Relaxed crystal structures

LaB5O9 (P21/c), relaxed in r2SCAN:
{"group": "P2_1/c", "cell": {"a": 6.449, "b": 11.721, "c": 8.18, "beta": 105.11}, "sites": [["La", "4e", 0.2491, 0.1744, 0.3581], ["B", "4e", 0.1454, 0.035, 0.7446], ["B", "4e", 0.1888, 0.6298, 0.9083], ["B", "4e", 0.2264, 0.7483, 0.1694], ["B", "4e", 0.2885, 0.0538, 0.0445], ["B", "4e", 0.4823, 0.5982, 0.7737], ["O", "4e", 0.0677, 0.5253, 0.8389], ["O", "4e", 0.1115, 0.7219, 0.7821], ["O", "4e", 0.1381, 0.6602, 0.0659], ["O", "4e", 0.2186, 0.5138, 0.4024], ["O", "4e", 0.24, 0.1663, 0.0466], ["O", "4e", 0.279, 0.0998, 0.6759], ["O", "4e", 0.4011, 0.0095, 0.1972], ["O", "4e", 0.413, 0.6991, 0.6629], ["O", "4e", 0.4163, 0.6127, 0.9302]]}

CsSb(BO3)2 (R-3c), relaxed in r2SCAN:
{"group": "R-3c", "cell": {"a": 4.917, "c": 41.509}, "sites": [["Cs", "6a", 0, 0, 0.25], ["Sb", "6b", 0, 0, 0], ["B", "12c", 0, 0, 0.3591], ["O", "36f", 0.274, 0.3625, 0.0276]]}

CsTa(BO3)2 (R3m), relaxed in r2SCAN:
{"group": "R3m", "cell": {"a": 5.145, "c": 20.704}, "sites": [["Cs", "3a", 0, 0, 0], ["Ta", "3a", 0, 0, 0.1881], ["B", "3a", 0, 0, 0.5759], ["B", "3a", 0, 0, 0.8011], ["O", "9b", 0.1536, 0.8464, 0.8004], ["O", "9b", 0.1797, 0.8203, 0.2449]]}

CsTa(BO3)2 (R-3m), relaxed in r2SCAN:
{"group": "R-3m", "cell": {"a": 5.155, "c": 24.191}, "sites": [["Cs", "3b", 0, 0, 0.5], ["Ta", "3a", 0, 0, 0], ["B", "6c", 0, 0, 0.3767], ["O", "18h", 0.1804, 0.3608, 0.0471]]}

CsSb(BO3)2 (Pna21), relaxed in r2SCAN:
{"group": "Pna2_1", "cell": {"a": 7.612, "b": 7.416, "c": 9.609}, "sites": [["Cs", "4a", 0.2648, 0.2702, 0.61], ["Sb", "4a", -0.0219, 0.2409, 0.0087], ["B", "4a", 0.0088, 0.4414, 0.2815], ["B", "4a", 0.0115, 0.1063, 0.3044], ["O", "4a", 0.2302, 0.1899, 1.0051], ["O", "4a", 0.0127, 0.4434, 0.1396], ["O", "4a", 0.9563, 0.0726, 0.1721], ["O", "4a", 0.9917, 0.6042, 0.3437], ["O", "4a", 0.0652, 0.9736, 0.3921], ["O", "4a", 0.0205, 0.2823, 0.3569]]}
